Relaxed structures from a DFT study of Sn on Se's site in free-standing monolayer 2H-MoSe2

They can include metastable forms and reference structures, such as a clean host or a free molecule. Learned potentials proposed many of the starting structures, and made any amorphous part.

A slab (Mo36Se71Sn, charge +2), relaxed in r2SCAN+rVV10:
108
Lattice="19.822 0 0 -9.911 17.1663 0 0 0 19" pbc="T T F"
Se 0 1.907 7.359
Se 3.309 1.929 7.479
Se 6.609 1.92 7.547
Se 13.216 1.918 7.545
Se 16.523 1.935 7.478
Se -1.674 4.749 7.478
Se 1.671 4.754 7.477
Se 4.966 4.772 7.546
Se 14.859 4.772 7.544
Se -3.313 7.621 7.544
Se -0.001 7.624 7.532
Se 3.313 7.621 7.545
Se -1.656 10.486 7.546
Se 1.656 10.485 7.546
Se -6.619 13.343 7.547
Se -3.309 13.348 7.546
Se 3.31 13.349 7.546
Se 6.619 13.346 7.545
Se 9.912 13.34 7.545
Se 0 13.351 7.549
Se -8.276 16.196 7.479
Se -4.956 16.212 7.536
Se -1.652 16.218 7.547
Se 1.653 16.217 7.546
Se 4.959 16.215 7.532
Se 8.281 16.202 7.477
Se 9.912 1.915 7.556
Se 8.264 4.772 7.558
Se 11.561 4.772 7.557
Se 6.613 7.629 7.558
Se 9.912 7.628 7.563
Se 13.21 7.628 7.557
Se -4.962 10.485 7.556
Se 4.963 10.485 7.557
Se 8.262 10.485 7.558
Se 11.561 10.484 7.558
Mo 3.255 0.027 9.149
Mo 16.57 0.032 9.146
Mo 0.007 0.092 9.073
Mo -1.575 2.816 9.084
Mo 1.575 2.807 9.073
Mo -0.003 5.66 9.146
Mo 6.597 0.01 9.199
Mo 9.912 0.003 9.208
Mo 13.226 0.01 9.197
Mo 4.931 2.863 9.195
Mo 8.255 2.865 9.216
Mo 11.571 2.865 9.214
Mo 14.894 2.861 9.192
Mo -3.291 5.697 9.192
Mo 3.29 5.695 9.191
Mo 6.609 5.722 9.217
Mo 9.912 5.722 9.222
Mo 13.216 5.721 9.215
Mo -1.655 8.567 9.197
Mo 1.654 8.565 9.197
Mo 4.956 8.573 9.215
Mo 8.26 8.582 9.222
Mo 11.563 8.581 9.222
Mo 14.866 8.573 9.214
Mo -3.307 11.44 9.208
Mo 0 11.436 9.203
Mo 3.308 11.441 9.208
Mo 6.615 11.447 9.215
Mo 9.911 11.442 9.216
Mo 13.208 11.444 9.216
Mo -4.97 14.308 9.199
Mo -1.658 14.308 9.204
Mo 1.658 14.308 9.203
Mo 4.971 14.311 9.197
Mo 8.275 14.329 9.191
Mo 11.548 14.324 9.195
Se 3.212 1.897 10.816
Se 16.619 1.907 10.804
Se -1.602 4.68 10.804
Se 1.596 4.681 10.804
Se -0.002 7.578 10.829
Se -4.992 16.233 10.832
Se 4.999 16.239 10.829
Se -8.297 16.296 10.816
Se 8.306 16.303 10.804
Se 6.587 1.909 10.861
Se 9.914 1.907 10.871
Se 13.241 1.908 10.859
Se 4.945 4.765 10.859
Se 8.258 4.767 10.88
Se 11.568 4.766 10.879
Se 14.879 4.76 10.858
Se -3.292 7.605 10.859
Se 3.292 7.604 10.859
Se 6.605 7.627 10.879
Se 9.912 7.628 10.882
Se 13.219 7.625 10.879
Se -4.954 10.487 10.871
Se -1.65 10.477 10.86
Se 1.651 10.476 10.859
Se 4.956 10.489 10.87
Se 8.259 10.492 10.879
Se 11.563 10.491 10.88
Se -6.62 13.367 10.861
Se -3.312 13.356 10.861
Se 0.001 13.35 10.858
Se 3.315 13.358 10.859
Se 6.623 13.373 10.859
Se 9.908 13.361 10.858
Se -1.661 16.216 10.861
Se 1.664 16.217 10.86
Sn 0.238 1.77 11.641

A slab (Mo36Se71Sn, charge +2, net moment 2 μB), relaxed in r2SCAN+rVV10:
108
Lattice="19.822 0 0 -9.911 17.1663 0 0 0 19" pbc="T T F"
Se -0.014 1.898 7.43
Se 3.288 1.926 7.531
Se 16.521 1.918 7.516
Se 1.661 4.745 7.53
Se -1.67 4.788 7.492
Se -8.251 16.186 7.495
Se 8.272 16.209 7.517
Se 6.6 1.917 7.583
Se 9.906 1.913 7.588
Se 13.218 1.92 7.575
Se 4.948 4.764 7.583
Se 8.252 4.771 7.593
Se 11.557 4.768 7.585
Se 14.855 4.771 7.564
Se -3.31 7.636 7.557
Se 0.002 7.634 7.555
Se 3.309 7.618 7.582
Se 6.607 7.621 7.594
Se 9.902 7.624 7.59
Se 13.208 7.631 7.577
Se -4.959 10.488 7.57
Se -1.648 10.496 7.567
Se 1.663 10.489 7.575
Se 4.959 10.483 7.589
Se 8.257 10.485 7.586
Se 11.561 10.483 7.578
Se -6.604 13.342 7.558
Se 6.621 13.347 7.576
Se 9.908 13.34 7.565
Se -3.296 13.35 7.568
Se 0.006 13.354 7.575
Se 3.314 13.354 7.58
Se -4.95 16.211 7.555
Se -1.647 16.222 7.575
Se 1.66 16.218 7.579
Se 4.964 16.216 7.571
Mo 0.054 0.039 9.116
Mo 1.549 2.802 9.138
Mo -1.591 2.888 9.114
Mo 3.271 0.007 9.183
Mo 6.597 0 9.229
Mo 9.917 0.002 9.241
Mo 13.229 0.014 9.232
Mo 16.561 0.024 9.194
Mo 4.923 2.857 9.233
Mo 8.25 2.865 9.25
Mo 11.567 2.862 9.245
Mo 14.896 2.865 9.216
Mo -3.298 5.718 9.205
Mo -0.01 5.688 9.182
Mo 3.284 5.696 9.233
Mo 13.214 5.726 9.237
Mo -4.952 8.58 9.23
Mo -1.654 8.579 9.217
Mo 1.648 8.573 9.229
Mo 4.955 8.573 9.25
Mo 11.558 8.58 9.243
Mo -6.607 11.448 9.231
Mo -3.307 11.441 9.228
Mo 0.008 11.441 9.231
Mo 3.308 11.447 9.241
Mo 6.611 11.446 9.246
Mo 9.914 11.441 9.238
Mo -8.259 14.311 9.207
Mo -4.96 14.304 9.218
Mo -1.65 14.312 9.231
Mo 1.658 14.308 9.237
Mo 4.975 14.31 9.233
Mo 8.278 14.328 9.217
Mo 6.593 5.713 9.254
Mo 9.91 5.719 9.252
Mo 8.256 8.583 9.252
Se 3.201 1.886 10.848
Se 16.622 1.922 10.842
Se -1.623 4.737 10.849
Se 1.582 4.689 10.848
Se -8.271 16.251 10.85
Se 8.324 16.295 10.843
Se 6.581 1.901 10.894
Se 9.91 1.906 10.904
Se 13.245 1.917 10.89
Se 4.93 4.754 10.902
Se 8.253 4.766 10.912
Se 11.571 4.767 10.906
Se 14.881 4.768 10.877
Se -3.295 7.616 10.879
Se -0.007 7.598 10.863
Se 3.286 7.609 10.894
Se 6.603 7.624 10.913
Se 9.91 7.628 10.91
Se 13.22 7.632 10.897
Se -4.955 10.49 10.89
Se -1.651 10.484 10.883
Se 1.653 10.481 10.893
Se 4.954 10.49 10.904
Se 8.262 10.497 10.906
Se 11.569 10.493 10.897
Se -6.613 13.364 10.88
Se -3.308 13.354 10.883
Se 0 13.351 10.89
Se 3.317 13.362 10.896
Se 6.631 13.372 10.891
Se 9.919 13.363 10.879
Se -4.985 16.221 10.864
Se -1.658 16.217 10.893
Se 1.668 16.218 10.895
Se 4.993 16.234 10.87
Sn -0.074 1.862 11.57

A slab (Mo36Se71Sn, net moment 2 μB), relaxed in r2SCAN+rVV10:
108
Lattice="19.822 0 0 -9.911 17.1663 0 0 0 19" pbc="T T F"
Se 0.002 1.907 7.519
Se 3.312 1.907 7.559
Se 6.608 1.909 7.599
Se 9.91 1.908 7.602
Se 13.214 1.909 7.594
Se 16.511 1.908 7.554
Se -1.656 4.775 7.554
Se 1.657 4.774 7.558
Se 4.956 4.768 7.599
Se 8.258 4.768 7.604
Se 11.562 4.768 7.601
Se 14.866 4.769 7.593
Se -3.306 7.63 7.594
Se 0.001 7.632 7.591
Se 3.307 7.628 7.597
Se 6.607 7.628 7.604
Se 9.91 7.629 7.604
Se 13.214 7.63 7.601
Se -4.957 10.49 7.602
Se -1.652 10.491 7.597
Se 1.654 10.491 7.597
Se 4.958 10.489 7.603
Se 8.26 10.49 7.603
Se 11.563 10.491 7.603
Se -6.609 13.35 7.598
Se 3.304 13.349 7.597
Se 6.61 13.349 7.596
Se -3.304 13.35 7.598
Se 0 13.351 7.599
Se 9.912 13.35 7.597
Se -8.255 16.205 7.56
Se -4.953 16.211 7.594
Se -1.651 16.213 7.599
Se 1.651 16.212 7.597
Se 4.955 16.21 7.59
Se 8.258 16.205 7.557
Mo 0.001 0.032 9.177
Mo 3.289 0.009 9.232
Mo 13.218 0.001 9.25
Mo 16.536 0.009 9.228
Mo -1.625 2.846 9.174
Mo 1.625 2.845 9.178
Mo 4.943 2.858 9.247
Mo 14.879 2.858 9.24
Mo -3.295 5.713 9.24
Mo 0 5.703 9.229
Mo 3.295 5.712 9.245
Mo -1.652 8.58 9.25
Mo -8.262 14.317 9.245
Mo 8.264 14.317 9.244
Mo 6.605 0.001 9.254
Mo 9.911 -0.001 9.257
Mo 8.256 2.86 9.26
Mo 11.566 2.86 9.257
Mo 6.605 5.72 9.26
Mo 9.911 5.721 9.26
Mo 13.217 5.721 9.255
Mo -4.954 8.58 9.257
Mo 1.653 8.58 9.252
Mo 4.954 8.58 9.26
Mo 8.259 8.583 9.261
Mo 11.564 8.583 9.26
Mo -6.608 11.446 9.259
Mo -3.303 11.443 9.256
Mo 0.001 11.442 9.255
Mo 3.304 11.444 9.257
Mo 6.609 11.447 9.259
Mo 9.911 11.446 9.259
Mo -4.958 14.306 9.253
Mo -1.653 14.305 9.256
Mo 1.654 14.305 9.255
Mo 4.959 14.306 9.251
Se 3.249 1.904 10.889
Se 6.593 1.907 10.911
Se 9.913 1.906 10.915
Se 13.23 1.907 10.906
Se 16.573 1.905 10.884
Se -1.624 4.723 10.884
Se 1.62 4.722 10.886
Se 4.945 4.762 10.907
Se 8.257 4.766 10.918
Se 11.567 4.766 10.915
Se 14.878 4.762 10.901
Se -3.296 7.616 10.907
Se 0 7.611 10.896
Se 3.296 7.617 10.91
Se 6.605 7.628 10.918
Se 9.912 7.629 10.918
Se 13.218 7.627 10.915
Se -4.954 10.489 10.914
Se -1.651 10.485 10.911
Se 1.652 10.486 10.912
Se 4.955 10.491 10.915
Se 8.26 10.493 10.918
Se 11.563 10.493 10.917
Se -6.614 13.363 10.91
Se -3.306 13.353 10.912
Se 0.001 13.351 10.911
Se 3.308 13.354 10.911
Se 6.615 13.365 10.909
Se 9.911 13.363 10.906
Se -4.97 16.221 10.9
Se -1.654 16.213 10.913
Se 1.657 16.213 10.911
Se 4.972 16.221 10.895
Se -8.284 16.261 10.887
Se 8.285 16.262 10.885
Sn -0.003 1.909 11.481

A slab (Mo36Se71Sn), relaxed in r2SCAN+rVV10:
108
Lattice="19.822 0 0 -9.911 17.1663 0 0 0 19" pbc="T T F"
Se -0.022 1.921 7.504
Se 3.327 1.91 7.537
Se -8.25 16.193 7.538
Se 6.617 1.909 7.592
Se 9.909 1.909 7.602
Se 13.201 1.91 7.595
Se 16.488 1.912 7.558
Se 1.638 4.726 7.595
Se -1.671 4.791 7.559
Se 4.945 4.768 7.613
Se 8.249 4.774 7.613
Se 11.547 4.775 7.605
Se 14.845 4.781 7.584
Se -3.312 7.639 7.596
Se 0.003 7.622 7.605
Se 3.301 7.607 7.627
Se 6.599 7.631 7.63
Se 9.897 7.638 7.62
Se 13.201 7.641 7.606
Se -4.958 10.492 7.604
Se -1.644 10.486 7.605
Se 1.663 10.48 7.621
Se 4.962 10.487 7.635
Se 8.254 10.498 7.63
Se 11.553 10.498 7.614
Se -6.604 13.343 7.593
Se -3.29 13.341 7.593
Se 0.015 13.342 7.607
Se 3.318 13.347 7.621
Se 6.626 13.366 7.627
Se 9.906 13.362 7.614
Se -4.93 16.198 7.573
Se -1.636 16.206 7.592
Se 1.659 16.208 7.603
Se 4.962 16.213 7.603
Se 8.289 16.247 7.596
Mo 3.305 0.001 9.207
Mo 16.519 0.044 9.241
Mo 0.122 0.089 9.178
Mo 1.64 2.712 9.177
Mo 4.946 2.842 9.246
Mo 14.858 2.873 9.236
Mo 18.157 2.865 9.186
Mo -0.036 5.697 9.242
Mo 16.504 5.723 9.237
Mo -8.248 14.325 9.247
Mo -4.947 14.299 9.242
Mo -3.294 17.162 9.241
Mo 13.219 0.005 9.256
Mo 8.256 2.859 9.261
Mo 11.557 2.864 9.259
Mo 3.283 5.683 9.268
Mo 6.597 5.715 9.277
Mo 9.901 5.725 9.271
Mo 13.202 5.729 9.256
Mo -1.654 8.576 9.258
Mo 1.647 8.566 9.275
Mo 4.947 8.572 9.289
Mo 8.252 8.588 9.286
Mo 11.556 8.591 9.272
Mo 14.861 8.587 9.26
Mo -6.608 11.449 9.262
Mo -3.3 11.441 9.258
Mo 0.004 11.437 9.268
Mo 3.308 11.442 9.283
Mo 6.613 11.458 9.289
Mo 9.913 11.458 9.278
Mo -1.644 14.301 9.254
Mo 1.66 14.305 9.267
Mo 4.967 14.318 9.274
Mo 8.282 14.344 9.269
Mo 0.005 17.165 9.257
Se 3.276 1.857 10.896
Se 6.599 1.895 10.907
Se 9.91 1.904 10.916
Se 13.221 1.915 10.908
Se 16.536 1.933 10.895
Se 1.585 4.639 10.868
Se -1.665 4.736 10.894
Se 4.938 4.74 10.921
Se 8.253 4.76 10.928
Se 11.559 4.769 10.92
Se 14.859 4.772 10.901
Se -3.307 7.619 10.909
Se -0.011 7.6 10.913
Se 3.284 7.593 10.933
Se 6.601 7.621 10.941
Se 9.909 7.631 10.933
Se 13.212 7.632 10.92
Se -4.953 10.493 10.917
Se -1.652 10.481 10.918
Se 1.65 10.479 10.931
Se 4.956 10.49 10.942
Se 8.264 10.502 10.942
Se 11.567 10.501 10.929
Se -6.601 13.366 10.908
Se -3.3 13.352 10.908
Se 0.002 13.35 10.919
Se 3.312 13.359 10.931
Se 6.629 13.388 10.933
Se 9.926 13.383 10.922
Se -4.957 16.214 10.882
Se -1.65 16.21 10.908
Se 1.659 16.218 10.917
Se 4.975 16.236 10.912
Se -8.23 16.265 10.896
Se 8.336 16.338 10.867
Sn -0.098 1.965 11.496

A slab (Mo36Se71Sn, charge +1, net moment 1 μB), relaxed in r2SCAN+rVV10:
108
Lattice="19.822 0 0 -9.911 17.1663 0 0 0 19" pbc="T T F"
Se -0.013 1.896 7.442
Se 3.289 1.924 7.545
Se 16.522 1.92 7.539
Se -1.672 4.783 7.51
Se 1.662 4.751 7.539
Se -8.254 16.185 7.511
Se 8.27 16.204 7.535
Se 6.6 1.918 7.598
Se 9.909 1.914 7.607
Se 13.218 1.917 7.595
Se 4.954 4.766 7.6
Se 8.254 4.768 7.61
Se 11.556 4.768 7.604
Se 14.856 4.772 7.581
Se -3.313 7.637 7.574
Se 0.004 7.637 7.57
Se 3.311 7.619 7.595
Se 6.607 7.623 7.609
Se 9.905 7.624 7.607
Se 13.207 7.628 7.593
Se -4.957 10.488 7.586
Se -1.649 10.495 7.581
Se 1.661 10.492 7.59
Se 4.961 10.484 7.605
Se 8.257 10.481 7.602
Se 11.56 10.481 7.592
Se -6.604 13.338 7.574
Se 6.617 13.347 7.592
Se 9.91 13.337 7.579
Se -3.298 13.352 7.582
Se 0.008 13.357 7.592
Se 3.313 13.353 7.596
Se -4.949 16.212 7.573
Se -1.647 16.22 7.593
Se 1.658 16.22 7.597
Se 4.964 16.217 7.587
Mo 0.049 0.039 9.132
Mo 1.548 2.812 9.144
Mo -1.58 2.884 9.133
Mo 3.267 0.005 9.196
Mo 6.599 0.004 9.244
Mo 13.23 0.009 9.249
Mo 16.56 0.021 9.21
Mo 4.921 2.857 9.246
Mo 14.893 2.868 9.234
Mo -3.295 5.717 9.22
Mo -0.012 5.688 9.193
Mo 3.283 5.697 9.244
Mo -1.655 8.579 9.23
Mo 1.653 8.575 9.241
Mo 14.866 8.58 9.244
Mo -3.303 11.444 9.241
Mo 0.003 11.442 9.244
Mo 13.213 11.443 9.244
Mo -8.259 14.311 9.22
Mo -4.961 14.304 9.232
Mo -1.652 14.309 9.245
Mo 4.972 14.312 9.248
Mo 8.278 14.32 9.231
Mo 9.914 0.003 9.257
Mo 8.249 2.862 9.266
Mo 11.569 2.864 9.262
Mo 6.599 5.717 9.268
Mo 9.908 5.72 9.268
Mo 13.215 5.723 9.253
Mo 4.953 8.574 9.263
Mo 8.257 8.579 9.267
Mo 11.562 8.581 9.257
Mo 3.309 11.444 9.255
Mo 6.614 11.446 9.26
Mo 9.913 11.44 9.251
Mo 1.661 14.31 9.252
Se 3.197 1.888 10.857
Se 6.579 1.903 10.909
Se 9.912 1.907 10.919
Se 13.245 1.914 10.906
Se 16.621 1.922 10.853
Se -1.621 4.737 10.863
Se 1.583 4.696 10.858
Se 4.933 4.757 10.911
Se 8.253 4.765 10.927
Se 11.569 4.769 10.92
Se 14.882 4.77 10.893
Se -3.296 7.619 10.89
Se -0.005 7.599 10.872
Se 3.286 7.609 10.906
Se 6.602 7.626 10.926
Se 9.913 7.629 10.923
Se 13.22 7.63 10.911
Se -4.953 10.491 10.901
Se -1.651 10.483 10.895
Se 1.65 10.483 10.903
Se 4.957 10.49 10.916
Se 8.263 10.494 10.919
Se 11.567 10.493 10.911
Se -6.613 13.361 10.891
Se -3.31 13.355 10.896
Se 0.002 13.352 10.903
Se 3.316 13.359 10.909
Se 6.629 13.371 10.904
Se 9.92 13.36 10.892
Se -8.274 16.249 10.863
Se -4.985 16.223 10.875
Se -1.659 16.214 10.906
Se 1.665 16.218 10.91
Se 4.995 16.233 10.887
Se 8.322 16.285 10.855
Sn -0.052 1.869 11.558

A slab (Mo36Se71Sn, charge +1, net moment 3 μB), relaxed in r2SCAN+rVV10:
108
Lattice="19.822 0 0 -9.911 17.1663 0 0 0 19" pbc="T T F"
Se -0.001 1.907 7.509
Se 16.509 1.905 7.543
Se -1.654 4.78 7.545
Se -8.252 16.204 7.548
Se 8.255 16.205 7.545
Se 3.313 1.91 7.552
Se 6.611 1.909 7.594
Se 9.909 1.909 7.602
Se 13.213 1.913 7.592
Se 1.659 4.773 7.551
Se 4.955 4.769 7.592
Se 8.26 4.771 7.604
Se 11.563 4.768 7.604
Se 14.863 4.769 7.591
Se -3.305 7.628 7.593
Se -0.002 7.633 7.586
Se 3.309 7.631 7.594
Se 6.61 7.627 7.604
Se 9.909 7.629 7.607
Se 13.214 7.632 7.603
Se -4.959 10.489 7.601
Se -1.652 10.494 7.597
Se 1.655 10.49 7.596
Se 4.956 10.488 7.602
Se 8.261 10.491 7.604
Se 11.564 10.488 7.604
Se -3.301 13.348 7.597
Se 6.611 13.345 7.593
Se 9.909 13.349 7.591
Se -6.608 13.35 7.593
Se -0.002 13.351 7.598
Se 3.304 13.351 7.596
Se -4.953 16.21 7.586
Se -1.649 16.215 7.597
Se 1.651 16.211 7.596
Se 4.95 16.209 7.586
Mo 0.001 0.027 9.165
Mo 3.29 0.011 9.224
Mo 6.602 -0.001 9.25
Mo 13.217 0.005 9.249
Mo 16.534 0.007 9.222
Mo -1.63 2.849 9.162
Mo 1.622 2.843 9.174
Mo 4.946 2.858 9.241
Mo 14.884 2.856 9.238
Mo -3.295 5.709 9.239
Mo 0.004 5.704 9.223
Mo 3.295 5.714 9.241
Mo -1.653 8.581 9.249
Mo 1.65 8.577 9.25
Mo -8.265 14.316 9.24
Mo -4.956 14.306 9.25
Mo 4.962 14.305 9.249
Mo 8.263 14.322 9.238
Mo 9.914 0 9.258
Mo 8.255 2.863 9.26
Mo 11.564 2.858 9.259
Mo 6.602 5.718 9.26
Mo 9.914 5.721 9.265
Mo 13.217 5.723 9.259
Mo -4.95 8.58 9.26
Mo 4.957 8.579 9.26
Mo 8.258 8.586 9.265
Mo 11.562 8.581 9.265
Mo -6.609 11.45 9.26
Mo -3.306 11.441 9.258
Mo 0.003 11.442 9.256
Mo 3.304 11.446 9.258
Mo 6.607 11.445 9.26
Mo 9.914 11.447 9.259
Mo -1.653 14.308 9.256
Mo 1.651 14.304 9.255
Se 3.248 1.905 10.882
Se 6.591 1.905 10.909
Se 9.909 1.906 10.918
Se 13.234 1.909 10.907
Se 16.58 1.902 10.879
Se -1.618 4.72 10.878
Se 1.622 4.719 10.883
Se 4.94 4.76 10.906
Se 8.256 4.768 10.921
Se 11.569 4.764 10.92
Se 14.88 4.759 10.903
Se -3.293 7.612 10.908
Se -0.002 7.609 10.895
Se 3.295 7.616 10.909
Se 6.605 7.625 10.921
Se 9.909 7.629 10.924
Se 13.22 7.629 10.92
Se -4.957 10.49 10.918
Se -1.65 10.486 10.912
Se 1.653 10.483 10.913
Se 4.953 10.49 10.917
Se 8.26 10.497 10.92
Se 11.565 10.494 10.92
Se -6.616 13.369 10.909
Se -3.306 13.353 10.912
Se -0.001 13.351 10.914
Se 3.309 13.357 10.913
Se 6.618 13.365 10.908
Se 9.909 13.368 10.904
Se -4.973 16.221 10.896
Se -1.656 16.217 10.913
Se 1.659 16.213 10.913
Se 4.972 16.222 10.894
Se -8.284 16.263 10.879
Se 8.287 16.268 10.881
Sn -0.006 1.906 11.491

A slab (Mo36Se71Sn, charge +1, net moment 1 μB), relaxed in HSE06:
108
Lattice="19.6876 0 0 -9.8438 17.05 0 0 0 19" pbc="T T F"
Se -0.014 1.885 7.443
Se 3.268 1.912 7.539
Se 16.408 1.907 7.538
Se 1.65 4.717 7.537
Se -1.663 4.751 7.509
Se -8.2 16.075 7.508
Se 8.212 16.094 7.534
Se 6.556 1.905 7.592
Se 9.843 1.902 7.603
Se 13.129 1.904 7.593
Se 4.92 4.735 7.594
Se 8.199 4.737 7.604
Se 11.478 4.737 7.6
Se 14.755 4.739 7.582
Se -3.292 7.584 7.574
Se 0.002 7.585 7.568
Se 3.287 7.568 7.591
Se 6.561 7.573 7.603
Se 9.838 7.573 7.603
Se 13.117 7.577 7.592
Se -4.925 10.417 7.585
Se -1.639 10.424 7.579
Se 1.648 10.421 7.587
Se 4.927 10.414 7.601
Se 8.2 10.412 7.598
Se 11.48 10.411 7.591
Se -6.561 13.248 7.573
Se 9.841 13.248 7.578
Se -3.277 13.26 7.58
Se 0.007 13.266 7.589
Se 3.289 13.263 7.593
Se 6.571 13.258 7.59
Se -4.915 16.101 7.569
Se -1.636 16.109 7.588
Se 1.646 16.11 7.594
Se 4.929 16.107 7.585
Mo 0.048 0.037 9.123
Mo 1.545 2.792 9.134
Mo -1.574 2.866 9.125
Mo 3.246 0.006 9.185
Mo 6.555 0.005 9.232
Mo 9.846 0.003 9.246
Mo 13.138 0.009 9.24
Mo 16.446 0.021 9.202
Mo 4.89 2.838 9.234
Mo 14.791 2.849 9.227
Mo -0.011 5.65 9.185
Mo -3.273 5.678 9.215
Mo 3.262 5.658 9.233
Mo 13.125 5.685 9.244
Mo -1.644 8.52 9.222
Mo 1.641 8.517 9.231
Mo 11.482 8.523 9.248
Mo 14.764 8.523 9.237
Mo -3.281 11.366 9.232
Mo 0.002 11.365 9.235
Mo 3.285 11.367 9.244
Mo 6.568 11.369 9.249
Mo 9.845 11.364 9.242
Mo 13.122 11.366 9.236
Mo -8.204 14.215 9.212
Mo -4.928 14.207 9.222
Mo -1.642 14.212 9.235
Mo 1.648 14.213 9.242
Mo 4.936 14.215 9.238
Mo 8.221 14.224 9.223
Mo 8.193 2.843 9.253
Mo 11.49 2.845 9.252
Mo 6.554 5.679 9.254
Mo 9.84 5.681 9.256
Mo 4.918 8.516 9.251
Mo 8.2 8.522 9.255
Se 3.183 1.874 10.84
Se 16.504 1.909 10.842
Se -1.609 4.707 10.85
Se 1.574 4.666 10.841
Se -8.215 16.141 10.848
Se 8.262 16.173 10.841
Se 6.535 1.891 10.889
Se 9.843 1.895 10.9
Se 13.153 1.901 10.89
Se 4.901 4.725 10.893
Se 8.197 4.733 10.907
Se 11.489 4.737 10.903
Se 14.78 4.739 10.88
Se -0.004 7.548 10.856
Se -3.275 7.568 10.876
Se 3.264 7.557 10.888
Se 6.556 7.574 10.906
Se 9.844 7.578 10.905
Se 13.129 7.579 10.896
Se -4.92 10.42 10.885
Se -1.64 10.412 10.88
Se 1.638 10.412 10.886
Se 4.922 10.419 10.898
Se 8.206 10.423 10.901
Se 11.487 10.422 10.894
Se -6.569 13.271 10.875
Se -3.288 13.265 10.88
Se 0.001 13.261 10.886
Se 3.292 13.268 10.891
Se 6.582 13.28 10.887
Se 9.852 13.271 10.877
Se -4.951 16.113 10.857
Se -1.649 16.105 10.887
Se 1.652 16.108 10.892
Se 4.958 16.123 10.871
Sn -0.052 1.854 11.557

A slab (Mo36Se71Sn, net moment 2 μB), relaxed in HSE06:
108
Lattice="19.6876 0 0 -9.8438 17.05 0 0 0 19" pbc="T T F"
Se 0 1.894 7.518
Se 3.293 1.895 7.557
Se 6.566 1.898 7.603
Se 9.844 1.897 7.612
Se 13.122 1.898 7.603
Se 16.395 1.896 7.557
Se -1.647 4.745 7.557
Se 1.648 4.745 7.557
Se 4.925 4.738 7.602
Se 8.205 4.737 7.613
Se 11.483 4.737 7.613
Se 14.763 4.738 7.603
Se -3.286 7.579 7.603
Se 0 7.582 7.596
Se 3.286 7.578 7.602
Se 6.565 7.578 7.613
Se 9.844 7.578 7.617
Se 13.123 7.578 7.613
Se -4.924 10.418 7.612
Se -1.642 10.421 7.605
Se 1.642 10.421 7.605
Se 4.924 10.418 7.612
Se 8.204 10.418 7.613
Se 11.484 10.418 7.613
Se -6.564 13.257 7.603
Se -3.281 13.259 7.605
Se 0 13.261 7.608
Se 3.281 13.259 7.606
Se 6.564 13.258 7.604
Se 9.844 13.258 7.603
Se -8.199 16.093 7.558
Se -4.918 16.1 7.596
Se -1.638 16.103 7.605
Se 1.639 16.103 7.606
Se 4.919 16.101 7.597
Se 8.199 16.093 7.559
Mo 0 0.029 9.169
Mo 3.266 0.009 9.224
Mo 16.423 0.009 9.225
Mo -1.616 2.828 9.167
Mo 1.617 2.827 9.168
Mo 4.91 2.839 9.241
Mo 14.778 2.839 9.241
Mo -3.273 5.674 9.241
Mo 0 5.664 9.223
Mo 3.273 5.674 9.241
Mo 1.641 8.522 9.25
Mo -8.207 14.22 9.242
Mo 8.208 14.221 9.242
Mo 6.561 0.002 9.25
Mo 9.844 0 9.258
Mo 13.128 0.002 9.251
Mo 8.2 2.842 9.261
Mo 11.488 2.842 9.261
Mo 6.561 5.682 9.26
Mo 9.844 5.683 9.266
Mo 13.127 5.682 9.261
Mo -4.92 8.522 9.261
Mo -1.641 8.522 9.25
Mo 4.921 8.522 9.26
Mo 8.203 8.525 9.266
Mo 11.485 8.525 9.266
Mo -6.564 11.369 9.261
Mo -3.281 11.366 9.258
Mo 0 11.365 9.256
Mo 3.281 11.367 9.258
Mo 6.565 11.369 9.261
Mo 9.844 11.369 9.261
Mo -4.925 14.209 9.251
Mo -1.642 14.209 9.256
Mo 1.642 14.209 9.256
Mo 4.925 14.209 9.251
Se 3.228 1.891 10.874
Se 6.546 1.894 10.901
Se 9.844 1.893 10.909
Se 13.142 1.894 10.901
Se 16.461 1.892 10.874
Se -1.611 4.691 10.874
Se 1.611 4.691 10.874
Se 4.91 4.729 10.896
Se 8.199 4.734 10.913
Se 11.489 4.734 10.913
Se 14.779 4.729 10.897
Se -3.273 7.563 10.901
Se 0 7.558 10.886
Se 3.273 7.563 10.901
Se 6.559 7.575 10.913
Se 9.844 7.578 10.916
Se 13.129 7.575 10.913
Se -4.921 10.42 10.909
Se -1.64 10.414 10.905
Se 1.64 10.414 10.905
Se 4.921 10.42 10.909
Se 8.203 10.424 10.913
Se 11.485 10.424 10.913
Se -6.57 13.275 10.901
Se -3.285 13.264 10.905
Se 0 13.261 10.905
Se 3.285 13.264 10.905
Se 6.571 13.276 10.901
Se 9.844 13.276 10.898
Se -4.938 16.113 10.887
Se -1.645 16.105 10.905
Se 1.646 16.105 10.905
Se 4.939 16.113 10.887
Se -8.227 16.151 10.875
Se 8.228 16.152 10.875
Sn 0.003 1.896 11.482
